Relaxed crystal structures

IrCu3H6 (R-3m), relaxed in r2SCAN:
{"group": "R-3m", "cell": {"a": 5.315, "c": 12.214}, "sites": [["Ir", "3a", 0, 0, 0], ["Cu", "9d", 0.5, 0, 0.5], ["H", "18h", 0.1554, 0.8446, 0.0755]]}

IrCu3H6 (R-3c), relaxed in r2SCAN:
{"group": "R-3c", "cell": {"a": 7.627, "c": 9.471}, "sites": [["Ir", "6b", 0, 0, 0], ["Cu", "18e", 0.3123, 0, 0.25], ["H", "36f", 0.1965, 0.08, 0.1143]]}

IrP3H6 (R32), relaxed in r2SCAN:
{"group": "R32", "cell": {"a": 6.552, "c": 17.534}, "sites": [["Ir", "6c", 0, 0, 0.0985], ["P", "9d", 0.2433, 0, 0], ["P", "9e", 0.6402, 0, 0.5], ["H", "18f", 0.478, 0.188, 0.0019], ["H", "18f", 0.1658, 0.7564, 0.2182]]}

IrP3H6 (P-31m), relaxed in r2SCAN:
{"group": "P-31m", "cell": {"a": 6.518, "c": 7.57}, "sites": [["Ir", "2c", "1/3", "2/3", 0], ["P", "6k", 0.3906, 0, 0.164], ["H", "6k", 0.1833, 0, 0.2192], ["H", "6k", 0.4755, 0, 0.3366]]}

IrSiP3H4 (Cm), relaxed in r2SCAN:
{"group": "Cm", "cell": {"a": 12.116, "b": 3.698, "c": 4.904, "beta": 98.9}, "sites": [["Ir", "2a", 0, 0, 0], ["Si", "2a", 0.1898, 0, 0.9292], ["P", "2a", 0.8042, 0, 0.0612], ["P", "2a", 0.536, 0, 0.3038], ["P", "2a", 0.467, 0, 0.6929], ["H", "2a", 0.6478, 0, 0.4333], ["H", "2a", 0.3547, 0, 0.5652], ["H", "2a", 0.2015, 0, 0.6316], ["H", "2a", 0.8007, 0, 0.3474]]}

Ir2P3H9 (R32), relaxed in r2SCAN:
{"group": "R32", "cell": {"a": 6.073, "c": 14.818}, "sites": [["Ir", "6c", 0, 0, 0.085], ["H", "9d", 0.2178, 0, 0], ["P", "9e", 0.6482, 0, 0.5], ["H", "18f", 0.1832, 0.7646, 0.2297]]}

IrCu3H6 (P6322), relaxed in r2SCAN:
{"group": "P6_322", "cell": {"a": 5.093, "c": 8.613}, "sites": [["Ir", "2c", "1/3", "2/3", 0.25], ["Cu", "6g", 0.5447, 0, 0], ["H", "12i", 0.3114, 0.3508, 0.1741]]}

IrCu3H6 (P-31c), relaxed in r2SCAN:
{"group": "P-31c", "cell": {"a": 5.166, "c": 8.494}, "sites": [["Ir", "2c", "1/3", "2/3", 0.25], ["Cu", "6g", 0.5, 0, 0], ["H", "12i", 0.3085, 0.3589, 0.1642]]}

IrCu3H6 (P-31c), relaxed in r2SCAN:
{"group": "P-31c", "cell": {"a": 5.052, "c": 8.918}, "sites": [["Ir", "2b", 0, 0, 0], ["Cu", "6h", 0.1633, 0.8367, 0.25], ["H", "12i", 0.2571, -0.0883, 0.0754]]}
